Relaxed structures: R-3m PdCoO2(0001) on Cmcm TiSi2(010)

9 cells of PdCoO2(0001) on 5 of TiSi2(010), with [10-10] along [10-1]; the film is strained by +2.8% and −1.3% in the plane and +0.0% along its normal. The learned potential PET-MAD placed the film on the substrate, for up to three pairs of terminations. DFT then relaxed up to 6 Å on each side of the interface, with the rest of the substrate held and the rest of the film rigid, and the same atoms of each slab alone.

The interface (18 Co, 36 O, 18 Pd, 40 Si and 20 Ti atoms), relaxed in r2SCAN+rVV10:
132
Lattice="3.5224 3.5634 0 -10.5672 7.1268 0 0 0 38.4" pbc="T T F"
Si -5.283 4.452 7.481
Si -1.76 4.452 7.481
Si 1.762 4.452 7.481
Si -8.805 8.015 7.481
Si -5.283 8.015 7.481
Ti -3.522 2.671 8.071
Ti 0 2.671 8.071
Ti -7.045 6.235 8.071
Ti -3.522 6.235 8.071
Ti -7.045 9.798 8.071
Si 0.002 0.893 10.024
Si -1.76 2.675 10.045
Si 1.763 2.675 10.045
Si -3.52 4.457 10.024
Si 0.002 4.457 10.024
Si -8.805 6.238 10.045
Si -5.282 6.238 10.045
Si -1.76 6.238 10.045
Si -7.043 8.02 10.024
Si -3.52 8.02 10.024
Ti -5.284 4.454 12.041
Ti -1.761 4.454 12.041
Ti 1.761 4.454 12.041
Ti -8.806 8.018 12.041
Ti -5.284 8.018 12.041
Si -3.522 2.673 12.613
Si 0 2.673 12.613
Si -7.045 6.236 12.613
Si -3.522 6.236 12.613
Si -7.045 9.799 12.613
Si 0 0.891 14.189
Si -3.522 4.454 14.189
Si 0 4.454 14.189
Si -7.045 8.018 14.189
Si -3.522 8.018 14.189
Ti -1.764 2.67 14.764
Ti 1.761 2.67 14.774
Ti -8.804 6.237 14.775
Ti -5.281 6.238 14.767
Ti -1.76 6.235 14.758
Si -3.525 2.671 16.785
Si -0.011 2.667 16.774
Si 1.751 4.45 16.774
Si -5.278 4.45 16.76
Si -1.764 4.454 16.759
Si -7.032 6.239 16.777
Si -3.516 6.233 16.785
Si -8.804 8.017 16.768
Si -5.27 8.021 16.776
Si -7.043 9.799 16.788
Ti -0.005 0.911 18.722
Ti -0.039 4.441 18.712
Ti -3.521 4.452 18.698
Ti -7.035 7.997 18.73
Ti -3.475 8.021 18.715
Si 1.756 2.664 19.383
Si -8.793 6.246 19.381
Si -5.252 6.242 19.448
Si -1.787 2.659 19.466
Si -1.756 6.226 19.602
Pd -0.073 2.827 21.076
Pd -4.877 4.345 21.111
Pd -2.185 4.542 21.108
Pd 0.326 5.577 21.137
Pd -6.956 6.079 21.071
Pd -3.876 6.884 21.146
Pd -8.796 8.021 21.056
Pd 2.594 3.746 21.175
Pd -6.1 8.721 21.171
O -2.933 2.073 23.243
O -0.177 2.864 23.217
O -4.878 4.066 23.229
O -2.137 4.835 23.227
O -6.84 6.039 23.216
O -4.085 6.824 23.249
O -8.79 8.013 23.213
O 2.557 3.661 23.265
O -6.056 8.797 23.263
Co 0.198 1.277 24.19
Co -1.764 3.253 24.187
Co 0.977 4.048 24.194
Co -6.455 4.445 24.191
Co -3.715 5.235 24.194
Co -0.98 6.026 24.188
Co -8.415 6.422 24.187
Co -5.674 7.214 24.193
Co -7.632 9.194 24.197
O -1.384 1.665 25.143
O 1.353 2.456 25.141
O -3.341 3.639 25.141
O -0.608 4.434 25.139
O -5.296 5.623 25.141
O -2.556 6.417 25.141
O -9.991 6.812 25.145
O -7.257 7.598 25.14
O -4.514 8.396 25.143
Pd -1.378 1.667 27.135
Pd 1.362 2.459 27.135
Pd -3.335 3.646 27.135
Pd -0.595 4.438 27.135
Pd -5.292 5.626 27.135
Pd -2.552 6.418 27.135
Pd -9.988 6.814 27.135
Pd -7.249 7.606 27.135
Pd -4.509 8.398 27.135
O -1.37 1.672 29.1
O 1.37 2.464 29.1
O -3.327 3.651 29.1
O -0.587 4.443 29.1
O -5.284 5.631 29.1
O -2.544 6.423 29.1
O -9.98 6.819 29.1
O -7.241 7.611 29.1
O -4.501 8.403 29.1
Co -2.952 2.059 30.077
Co -0.213 2.851 30.077
Co 2.527 3.643 30.077
Co -4.909 4.039 30.077
Co -2.17 4.83 30.077
Co -6.866 6.018 30.077
Co -4.126 6.81 30.077
Co -8.823 7.998 30.077
Co -6.083 8.79 30.077
O 0.169 1.263 30.935
O -1.788 3.242 30.935
O 0.951 4.034 30.935
O -6.485 4.43 30.935
O -3.745 5.222 30.935
O -1.006 6.014 30.935
O -8.442 6.41 30.935
O -5.702 7.202 30.935
O -7.659 9.181 30.935

The strained slab of R-3m PdCoO2(0001) alone (18 Co, 36 O and 18 Pd atoms), relaxed in r2SCAN+rVV10:
72
Lattice="3.5224 3.5634 0 -10.5672 7.1268 0 0 0 23.04" pbc="T T F"
Pd -2.938 2.057 6.647
Pd -0.198 2.849 6.647
Pd 2.541 3.641 6.647
Pd -4.895 4.037 6.647
Pd -2.155 4.829 6.647
Pd -6.851 6.016 6.647
Pd -4.112 6.808 6.647
Pd -8.808 7.996 6.647
Pd -6.069 8.788 6.647
O -2.918 2.064 8.685
O -0.178 2.855 8.684
O 2.561 3.647 8.684
O -4.875 4.043 8.685
O -2.135 4.835 8.684
O -6.832 6.023 8.684
O -4.092 6.815 8.685
O -8.789 8.003 8.685
O -6.049 8.794 8.685
Co 0.198 1.264 9.634
Co -1.758 3.244 9.634
Co 0.981 4.035 9.634
Co -6.455 4.432 9.634
Co -3.715 5.223 9.634
Co -0.976 6.015 9.634
Co -8.412 6.411 9.634
Co -5.672 7.203 9.634
Co -7.629 9.183 9.634
O -1.382 1.653 10.589
O 1.358 2.444 10.589
O -3.339 3.632 10.589
O -0.599 4.424 10.589
O -5.295 5.612 10.589
O -2.556 6.404 10.589
O -9.992 6.799 10.589
O -7.252 7.591 10.589
O -4.513 8.383 10.589
Pd -1.376 1.656 12.588
Pd 1.364 2.448 12.588
Pd -3.333 3.636 12.588
Pd -0.593 4.428 12.588
Pd -5.29 5.616 12.588
Pd -2.55 6.407 12.588
Pd -9.986 6.803 12.588
Pd -7.247 7.595 12.588
Pd -4.507 8.387 12.588
O -1.368 1.661 14.554
O 1.372 2.453 14.554
O -3.325 3.641 14.554
O -0.585 4.433 14.554
O -5.282 5.621 14.554
O -2.542 6.413 14.554
O -9.978 6.809 14.554
O -7.239 7.6 14.554
O -4.499 8.392 14.554
Co -2.95 2.049 15.53
Co -0.21 2.84 15.53
Co 2.529 3.632 15.53
Co -4.907 4.028 15.53
Co -2.167 4.82 15.53
Co -6.864 6.008 15.53
Co -4.124 6.8 15.53
Co -8.821 7.988 15.53
Co -6.081 8.779 15.53
O 0.171 1.252 16.389
O -1.786 3.232 16.389
O 0.954 4.024 16.389
O -6.483 4.42 16.389
O -3.743 5.212 16.389
O -1.003 6.003 16.389
O -8.439 6.399 16.389
O -5.7 7.191 16.389
O -7.657 9.171 16.389

The interface (18 Co, 36 O, 18 Pd, 40 Si and 20 Ti atoms), relaxed in r2SCAN+rVV10:
132
Lattice="3.5224 3.5634 0 -10.5672 7.1268 0 0 0 36" pbc="T T F"
Ti -0.003 0.891 6.514
Ti -3.526 4.454 6.514
Ti -0.003 4.454 6.514
Ti -7.048 8.017 6.514
Ti -3.526 8.017 6.514
Si -1.764 2.673 6.697
Si 1.758 2.673 6.697
Si -8.809 6.236 6.697
Si -5.287 6.236 6.697
Si -1.764 6.236 6.697
Si -5.284 4.453 8.425
Si -1.762 4.453 8.425
Si 1.76 4.453 8.425
Si -8.807 8.016 8.425
Si -5.284 8.016 8.425
Ti -3.522 2.67 9.094
Ti 0.001 2.67 9.094
Ti -7.044 6.234 9.094
Ti -3.522 6.234 9.094
Ti -7.044 9.797 9.094
Si 0 0.891 11.047
Si -3.522 4.454 11.047
Si 0 4.454 11.047
Si -7.045 8.018 11.047
Si -3.522 8.018 11.047
Si -1.761 2.673 11.054
Si 1.761 2.673 11.054
Si -8.806 6.236 11.054
Si -5.284 6.236 11.054
Si -1.761 6.236 11.054
Ti -5.284 4.454 13.034
Ti -1.761 4.454 13.034
Ti 1.761 4.454 13.034
Ti -8.806 8.018 13.034
Ti -5.284 8.018 13.034
Si -3.52 2.672 13.597
Si 0.003 2.668 13.618
Si -7.046 6.236 13.596
Si -3.522 6.236 13.593
Si -7.047 9.805 13.618
Si 0.001 0.891 15.234
Si -3.518 4.453 15.193
Si 0.004 4.459 15.198
Si -7.046 8.014 15.197
Si -3.523 8.021 15.191
Ti -1.757 2.676 15.789
Ti -8.806 6.231 15.79
Ti -5.277 6.234 15.794
Ti -1.764 6.241 15.797
Ti 1.764 2.675 15.873
Si -3.523 2.687 17.727
Si -1.787 4.464 17.721
Si -7.036 6.211 17.727
Si -5.264 8.012 17.712
Si -0.034 2.71 17.842
Si -5.282 4.445 17.831
Si 1.73 4.475 17.826
Si -3.529 6.237 17.831
Si -8.771 7.986 17.839
Si -7.014 9.758 17.833
Pd -0.197 4.647 19.526
Pd -6.84 7.801 19.529
Pd 1.749 2.642 19.64
Pd -2.924 3.833 19.713
Pd -4.118 8.609 19.707
Pd -0.952 1.826 19.8
Pd -4.84 5.754 19.754
Pd -2.215 6.671 19.751
Pd -9.626 7.039 19.801
O -2.93 3.858 21.848
O -0.181 4.641 21.812
O -6.842 7.816 21.813
O -4.093 8.597 21.846
O -0.967 1.869 21.884
O 1.778 2.672 21.868
O -4.886 5.842 21.882
O -2.13 6.621 21.882
O -9.58 7.022 21.884
Co -2.552 2.262 22.803
Co 0.196 3.06 22.809
Co 2.933 3.846 22.829
Co -4.501 4.246 22.822
Co -1.755 5.031 22.806
Co -6.465 6.229 22.805
Co -3.717 7.016 22.821
Co -8.411 8.205 22.81
Co -5.677 8.987 22.803
O 0.578 1.471 23.769
O -1.391 3.439 23.759
O 1.345 4.239 23.761
O -6.083 4.639 23.766
O -3.334 5.424 23.766
O -0.602 6.208 23.76
O -8.043 6.606 23.76
O -5.307 7.403 23.758
O -7.252 9.375 23.761
Pd 0.577 1.468 25.753
Pd -1.38 3.447 25.753
Pd 1.36 4.239 25.753
Pd -6.076 4.635 25.753
Pd -3.337 5.427 25.753
Pd -0.597 6.219 25.753
Pd -8.033 6.615 25.753
Pd -5.293 7.407 25.753
Pd -7.25 9.386 25.753
O 0.585 1.473 27.719
O -1.372 3.452 27.719
O 1.368 4.244 27.719
O -6.068 4.64 27.719
O -3.329 5.432 27.719
O -0.589 6.224 27.719
O -8.025 6.62 27.719
O -5.285 7.412 27.719
O -7.242 9.391 27.719
Co -0.997 1.86 28.695
Co 1.743 2.652 28.695
Co -2.954 3.839 28.695
Co -0.214 4.631 28.695
Co -4.911 5.819 28.695
Co -2.171 6.611 28.695
Co -9.607 7.007 28.695
Co -6.868 7.799 28.695
Co -4.128 8.591 28.695
O -2.573 2.251 29.553
O 0.167 3.043 29.553
O 2.907 3.835 29.553
O -4.529 4.231 29.553
O -1.79 5.023 29.553
O -6.486 6.21 29.553
O -3.747 7.002 29.553
O -8.443 8.19 29.553
O -5.704 8.982 29.553

The interface (18 Co, 36 O, 18 Pd, 40 Si and 20 Ti atoms), relaxed in r2SCAN+rVV10:
132
Lattice="3.5224 3.5634 0 -10.5672 7.1268 0 0 0 38.4" pbc="T T F"
Si -0.005 0.892 7.699
Si -1.763 2.679 7.715
Si 1.759 2.679 7.715
Si -3.527 4.456 7.699
Si -0.005 4.456 7.699
Si -8.808 6.242 7.715
Si -5.286 6.242 7.715
Si -1.763 6.242 7.715
Si -7.049 8.019 7.699
Si -3.527 8.019 7.699
Ti -5.286 4.455 9.729
Ti -1.764 4.455 9.729
Ti 1.759 4.455 9.729
Ti -8.809 8.019 9.729
Ti -5.286 8.019 9.729
Si -3.525 2.674 10.216
Si -0.003 2.674 10.216
Si -7.048 6.238 10.216
Si -3.525 6.238 10.216
Si -7.048 9.801 10.216
Si 0 0.89 11.834
Si -3.523 4.454 11.834
Si 0 4.454 11.834
Si -7.045 8.017 11.834
Si -3.523 8.017 11.834
Ti -1.761 2.673 12.453
Ti 1.761 2.673 12.453
Ti -8.806 6.236 12.453
Ti -5.284 6.236 12.453
Ti -1.761 6.236 12.453
Si -3.519 2.669 14.446
Si -5.286 4.45 14.43
Si -1.756 4.453 14.439
Si 1.764 4.453 14.438
Si -7.046 6.237 14.447
Si -3.523 6.233 14.442
Si -8.807 8.017 14.444
Si -5.284 8.02 14.434
Si 0.002 2.67 14.455
Si -7.046 9.8 14.452
Ti -0.007 0.887 16.423
Ti -3.53 4.444 16.393
Ti 0.015 4.45 16.42
Ti -7.04 8.025 16.41
Ti -3.522 8.015 16.41
Si -5.291 6.242 17.03
Si -1.75 2.68 17.088
Si 1.757 2.658 17.111
Si -1.763 6.207 17.054
Si -8.801 6.251 17.098
Si -5.303 4.437 18.69
Si -1.761 4.457 18.785
Si 1.754 4.466 18.836
Si -8.788 8.011 18.809
Si -5.264 8.009 18.8
Ti -3.538 2.699 19.039
Ti -7.013 6.229 19.037
Ti -3.535 6.204 18.99
Ti 0 2.674 19.084
Ti -7.034 9.796 19.074
Pd 0.561 0.629 21.001
Pd -1.622 2.306 21.009
Pd 1.525 3.212 21.024
Pd -3.347 4.443 20.96
Pd -0.698 4.893 20.995
Pd -5.269 6.395 20.985
Pd -2.485 7.306 20.968
Pd -7.363 8.143 20.983
Pd -4.784 9.053 21.013
O -1.437 2.363 23.114
O 1.312 3.154 23.12
O -3.393 4.354 23.093
O -0.658 5.132 23.1
O -8.091 5.532 23.112
O -5.342 6.326 23.106
O -2.604 7.122 23.094
O -10.047 7.524 23.108
O -7.31 8.301 23.103
Co -1.058 0.777 24.068
Co -3.018 2.757 24.056
Co -0.278 3.547 24.064
Co -4.969 4.736 24.054
Co -2.232 5.529 24.052
Co -6.926 6.713 24.061
Co -4.185 7.506 24.058
Co -8.883 8.693 24.066
Co -6.146 9.485 24.06
O 0.102 1.957 25.014
O -4.597 3.144 25.005
O -1.86 3.936 25.007
O 0.88 4.731 25.011
O -6.548 5.122 25.008
O -3.81 5.915 25.007
O -8.508 7.098 25.011
O -5.768 7.895 25.009
O -7.724 9.873 25.012
Pd 0.108 1.959 27.003
Pd -4.589 3.147 27.003
Pd -1.849 3.939 27.003
Pd 0.891 4.731 27.003
Pd -6.546 5.126 27.003
Pd -3.806 5.918 27.003
Pd -8.502 7.106 27.003
Pd -5.763 7.898 27.003
Pd -7.72 9.878 27.003
O 0.116 1.964 28.969
O -4.581 3.152 28.969
O -1.841 3.944 28.969
O 0.899 4.736 28.969
O -6.537 5.132 28.969
O -3.798 5.923 28.969
O -8.494 7.111 28.969
O -5.755 7.903 28.969
O -7.712 9.883 28.969
Co -1.466 2.351 29.945
Co 1.273 3.143 29.945
Co -3.423 4.331 29.945
Co -0.684 5.123 29.945
Co -8.12 5.519 29.945
Co -5.38 6.311 29.945
Co -2.64 7.102 29.945
Co -10.077 7.498 29.945
Co -7.337 8.29 29.945
O -1.085 0.763 30.803
O -3.042 2.743 30.803
O -0.302 3.535 30.803
O -4.999 4.722 30.803
O -2.259 5.514 30.803
O -6.956 6.702 30.803
O -4.216 7.494 30.803
O -8.913 8.682 30.803
O -6.173 9.474 30.803
